Relaxed structures: In0.3125Ga0.6875Sb/In0.375Al0.625Sb on GaSb(001)

Each layer is strained to the substrate's lattice, and an alloy is one quasirandom cell.

A superlattice of the two layers (Al15Ga15In18Sb48), relaxed in r2SCAN:
96
Lattice="8.6394 0 0 0 8.6394 0 0 0 38.5542" pbc="T T T"
In 0.035 4.387 0.799
In 0.043 8.557 0.797
In 4.283 8.573 0.803
Ga 4.284 4.389 0.86
Sb 6.407 4.43 2.401
Sb 2.23 4.347 2.525
Sb 6.485 8.52 2.469
Sb 2.162 8.619 2.599
In 6.478 2.172 4.023
Ga 2.179 2.179 4.073
Ga 2.173 6.464 4.11
Ga 6.468 6.456 4.057
Sb 4.346 6.473 5.613
Sb 8.615 6.46 5.595
Sb 0.079 2.163 5.674
Sb 4.255 2.155 5.688
Ga 4.329 4.339 7.163
Ga 8.632 4.338 7.164
Ga 4.329 8.607 7.164
Ga 8.631 8.604 7.166
Sb 2.162 4.403 8.644
Sb 6.466 0.002 8.727
Sb 6.478 4.316 8.708
Sb 2.172 8.541 8.661
Ga 2.18 6.46 10.25
In 2.176 2.163 10.275
Ga 6.455 2.175 10.265
Ga 6.463 6.466 10.256
Sb 0.016 6.477 11.732
Sb 8.541 2.154 11.846
Sb 4.307 6.414 11.809
Sb 4.409 2.246 11.922
In 0.009 4.354 13.517
Ga 4.321 4.367 13.475
In 0.009 8.598 13.523
In 4.318 8.615 13.52
Sb 2.272 4.314 15.149
Sb 6.375 4.423 15.102
Sb 6.481 8.54 15.232
Sb 2.166 0.018 15.276
Ga 2.195 6.45 16.715
Ga 2.201 2.201 16.768
In 6.446 2.201 16.771
Ga 6.444 6.442 16.765
Sb 0.012 6.381 18.204
Sb 0.096 2.258 18.348
Sb 4.305 6.474 18.312
Sb 4.23 2.162 18.455
Al 0.026 4.373 19.917
Al 4.297 4.367 19.923
In 0.023 8.59 19.907
Al 4.295 8.59 19.917
Sb 6.481 4.414 21.43
Sb 2.16 4.438 21.483
Sb 6.387 8.554 21.524
Sb 2.253 8.535 21.576
In 2.192 2.195 23.13
In 6.445 2.194 23.117
Al 6.45 6.452 23.129
Al 2.188 6.454 23.188
Sb 8.624 6.476 24.652
Sb 8.634 2.157 24.797
Sb 4.334 6.382 24.753
Sb 4.323 2.256 24.899
Al 4.323 4.356 26.466
In 8.634 4.357 26.464
In 4.323 8.603 26.455
In 8.633 8.596 26.46
Sb 2.251 4.337 28.107
Sb 6.387 4.335 28.113
Sb 2.16 8.633 28.201
Sb 6.477 8.634 28.207
Al 2.185 2.191 29.688
Al 6.453 2.191 29.688
Al 2.186 6.457 29.692
Al 6.452 6.457 29.692
Sb 8.636 2.249 31.203
Sb 8.637 6.392 31.177
Sb 4.322 2.161 31.288
Sb 4.321 6.481 31.264
Al 4.325 4.337 32.82
Al 8.632 4.338 32.825
Al 4.325 8.624 32.827
In 8.632 8.624 32.848
Sb 2.162 4.388 34.344
Sb 6.475 4.398 34.37
Sb 2.264 8.574 34.462
Sb 6.373 8.564 34.486
Al 2.197 6.438 36.009
In 2.204 2.202 36.069
In 6.434 2.201 36.084
Al 6.437 6.439 36.061
Sb 0.022 6.47 37.505
Sb 4.289 6.364 37.647
Sb 0.007 2.154 37.735
Sb 4.31 2.274 37.871
